Relaxed crystal structures

YMoSbO6 (P-421m), relaxed in r2SCAN+U+rVV10:
{"group": "P-42_1m", "cell": {"a": 5.353, "c": 8.902}, "sites": [["Y", "2a", 0, 0, 0], ["Mo", "2c", 0, 0.5, 0.3033], ["Sb", "2c", 0, 0.5, 0.7269], ["O", "4e", 0.1779, 0.6779, 0.4225], ["O", "4e", 0.2885, 0.7885, 0.8047], ["O", "4e", 0.3053, 0.8053, 0.1211]]}

MoSiO2(PO4) (P21/c), relaxed in r2SCAN+U+rVV10:
{"group": "P2_1/n", "cell": {"a": 9.923, "b": 8.869, "c": 5.139, "beta": 108.4}, "sites": [["Mo", "4e", -0.0003, 0.9022, 0.2468], ["Si", "4e", 0.2994, 0.0867, 0.2711], ["P", "4e", 0.2982, 0.9075, 0.7697], ["O", "4e", 0.1276, 0.0762, 0.1652], ["O", "4e", 0.1347, 0.9194, 0.6696], ["O", "4e", 0.3629, 0.2498, 0.317], ["O", "4e", 0.3487, 0.7477, 0.8103], ["O", "4e", 0.3559, 0.9969, 0.0408], ["O", "4e", 0.3567, -0.014, 0.5567]]}

MoSiO2(PO4) (C2/c), relaxed in r2SCAN+U+rVV10:
{"group": "C2/c", "cell": {"a": 11.885, "b": 8.482, "c": 10.078, "beta": 117.97}, "sites": [["Mo", "4e", 0, 0.9439, 0.25], ["Mo", "4c", 0.25, 0.25, 0], ["Si", "8f", 0.9863, 0.2644, 0.0274], ["P", "8f", 0.192, 0.5072, 0.196], ["O", "8f", 0.0507, 0.2417, 0.918], ["O", "8f", 0.9558, 0.1146, 0.0928], ["O", "8f", 0.0809, 0.3905, 0.1607], ["O", "8f", 0.1468, 0.6337, 0.0703], ["O", "8f", 0.2978, 0.4138, 0.1822], ["O", "8f", 0.2377, 0.5752, 0.3483]]}

GeMoO2(PO4) (P21/c), relaxed in r2SCAN+U+rVV10:
{"group": "P2_1/n", "cell": {"a": 10.026, "b": 8.948, "c": 5.264, "beta": 108.48}, "sites": [["Mo", "4e", -0.003, 0.9037, 0.2508], ["Ge", "4e", 0.3003, 0.0861, 0.2695], ["P", "4e", 0.2981, 0.9025, 0.7647], ["O", "4e", 0.1177, 0.076, 0.1571], ["O", "4e", 0.1366, 0.9216, 0.6628], ["O", "4e", 0.364, 0.2612, 0.3264], ["O", "4e", 0.3406, 0.7408, 0.8041], ["O", "4e", 0.3603, -0.0093, 1.0283], ["O", "4e", 0.3638, 0.9719, 0.5601]]}

HfTaMoO6 (P42nm), relaxed in r2SCAN+U+rVV10:
{"group": "P4_2nm", "cell": {"a": 4.794, "c": 9.488}, "sites": [["Hf", "2a", 0, 0, 0], ["Mo", "2a", 0, 0, 0.3314], ["Ta", "2a", 0, 0, 0.6655], ["O", "4c", 0.3057, 0.3057, 0.0086], ["O", "4c", 0.3112, 0.3112, 0.3249], ["O", "4c", 0.2945, 0.2945, 0.6611]]}

HfTaMoO6 (P21/c), relaxed in r2SCAN+U+rVV10:
{"group": "P2_1/c", "cell": {"a": 5.271, "b": 14.176, "c": 5.738, "beta": 90.04}, "sites": [["Hf", "4e", 0.2631, -0.0009, 0.172], ["Ta", "4e", 0.764, 0.1671, 0.329], ["Mo", "4e", 0.2536, 0.168, 0.6525], ["O", "4e", 0.4443, 0.0926, 0.3861], ["O", "4e", 0.9112, 0.0917, 0.6041], ["O", "4e", 0.9169, 0.078, 0.1175], ["O", "4e", 0.4214, 0.0757, 0.8936], ["O", "4e", 0.6039, 0.2547, 0.1179], ["O", "4e", 0.0633, 0.2585, 0.8834]]}

HfTaMoO6 (P-31c), relaxed in r2SCAN+U+rVV10:
{"group": "P-31c", "cell": {"a": 5.203, "c": 9.123}, "sites": [["Hf", "2b", 0, 0, 0], ["Mo", "2c", "1/3", "2/3", 0.25], ["Ta", "2d", "2/3", "1/3", 0.25], ["O", "12i", 0.3423, 0.0205, 0.1295]]}

ThTaMoO6 (Pna21), relaxed in r2SCAN+U+rVV10:
{"group": "Pna2_1", "cell": {"a": 11.39, "b": 5.356, "c": 7.67}, "sites": [["Th", "4a", 0.4543, 0.044, 0.25], ["Ta", "4a", 0.3542, 0.556, 0.5069], ["Mo", "4a", 0.3627, 0.5495, 0.9969], ["O", "4a", 0.2982, 0.8772, 0.4313], ["O", "4a", 0.2882, 0.9003, 0.0666], ["O", "4a", 0.5205, 0.7522, 0.4588], ["O", "4a", 0.5283, 0.7328, 0.0437], ["O", "4a", 0.6141, 0.3184, 0.2427], ["O", "4a", 0.3587, 0.4314, 0.2629]]}

ThTaMoO6 (P21/c), relaxed in r2SCAN+U+rVV10:
{"group": "P2_1/n", "cell": {"a": 10.919, "b": 8.913, "c": 5.436, "beta": 116.55}, "sites": [["Th", "4e", -0.0036, 0.1924, 0.2472], ["Mo", "4e", 0.2673, 0.0821, 0.0571], ["Ta", "4e", 0.2733, 0.9195, 0.5645], ["O", "4e", 0.1394, 0.2629, 0.048], ["O", "4e", 0.1381, 0.7568, 0.5451], ["O", "4e", 0.1393, 0.0483, 0.6369], ["O", "4e", 0.1356, 0.9503, 0.1564], ["O", "4e", 0.1296, 0.3988, 0.5397], ["O", "4e", 0.1336, 0.5912, 0.0007]]}

ThTaMoO6 (Pc), relaxed in r2SCAN+U+rVV10:
{"group": "Pn", "cell": {"a": 5.43, "b": 5.741, "c": 7.89, "beta": 90.08}, "sites": [["Th", "2a", 0.985, 0.8229, 0.25], ["Mo", "2a", 0.4986, 0.7404, -0.0027], ["Ta", "2a", -0.0004, 0.2703, 0.0006], ["O", "2a", 0.0753, 0.2241, 0.2401], ["O", "2a", 0.8947, 0.2752, 0.7567], ["O", "2a", 0.723, 0.0437, 0.0317], ["O", "2a", 0.3046, 0.434, 0.9409], ["O", "2a", 0.2111, 0.9818, 0.9565], ["O", "2a", 0.8242, 0.5546, 0.0531]]}

ThTaMoO6 (P21/c), relaxed in r2SCAN+U+rVV10:
{"group": "P2_1/n", "cell": {"a": 5.398, "b": 11.321, "c": 7.658, "beta": 90.55}, "sites": [["Th", "4e", 0.0433, 0.4549, 0.2484], ["Ta", "4e", 0.5531, 0.3543, 0.5058], ["Mo", "4e", 0.5507, 0.3631, 0.9968], ["O", "4e", 0.8741, 0.3006, 0.4329], ["O", "4e", 0.8976, 0.2871, 0.0674], ["O", "4e", 0.732, 0.5267, 0.4569], ["O", "4e", 0.7551, 0.5237, 0.0422], ["O", "4e", 0.3198, 0.6136, 0.2579], ["O", "4e", 0.4291, 0.3582, 0.2615]]}

YWMoO6 (Pna21), relaxed in r2SCAN+U+rVV10:
{"group": "Pna2_1", "cell": {"a": 11.25, "b": 5.201, "c": 7.478}, "sites": [["Y", "4a", 0.4557, 0.0433, 0.25], ["W", "4a", 0.3579, 0.5593, 0.5069], ["Mo", "4a", 0.3623, 0.55, 0.9988], ["O", "4a", 0.3004, 0.8749, 0.4291], ["O", "4a", 0.2819, 0.9074, 0.0705], ["O", "4a", 0.52, 0.7532, 0.4593], ["O", "4a", 0.5291, 0.729, 0.0483], ["O", "4a", 0.6149, 0.3123, 0.2415], ["O", "4a", 0.358, 0.43, 0.2678]]}

GeTaMoO6 (P42nm), relaxed in r2SCAN+U+rVV10:
{"group": "P4_2nm", "cell": {"a": 4.651, "c": 9.129}, "sites": [["Ge", "2a", 0, 0, 0], ["Mo", "2a", 0, 0, 0.334], ["Ta", "2a", 0, 0, 0.6625], ["O", "4c", 0.2885, 0.2885, 0.012], ["O", "4c", 0.3185, 0.3185, 0.3394], ["O", "4c", 0.3043, 0.3043, 0.6522]]}

ThTaMoO6 (P21/c), relaxed in r2SCAN+rVV10:
{"group": "P2_1/n", "cell": {"a": 5.469, "b": 10.87, "c": 7.649, "beta": 90.35}, "sites": [["Th", "4e", 0.0462, 0.4494, 0.2533], ["Ta", "4e", 0.5571, 0.3509, 0.5067], ["Mo", "4e", 0.5497, 0.3841, 1.0008], ["O", "4e", 0.8719, 0.2878, 0.4408], ["O", "4e", 0.8761, 0.2893, 0.0662], ["O", "4e", 0.7347, 0.5252, 0.4563], ["O", "4e", 0.778, 0.5348, 0.0502], ["O", "4e", 0.3283, 0.6145, 0.2546], ["O", "4e", 0.4404, 0.3599, 0.2617]]}
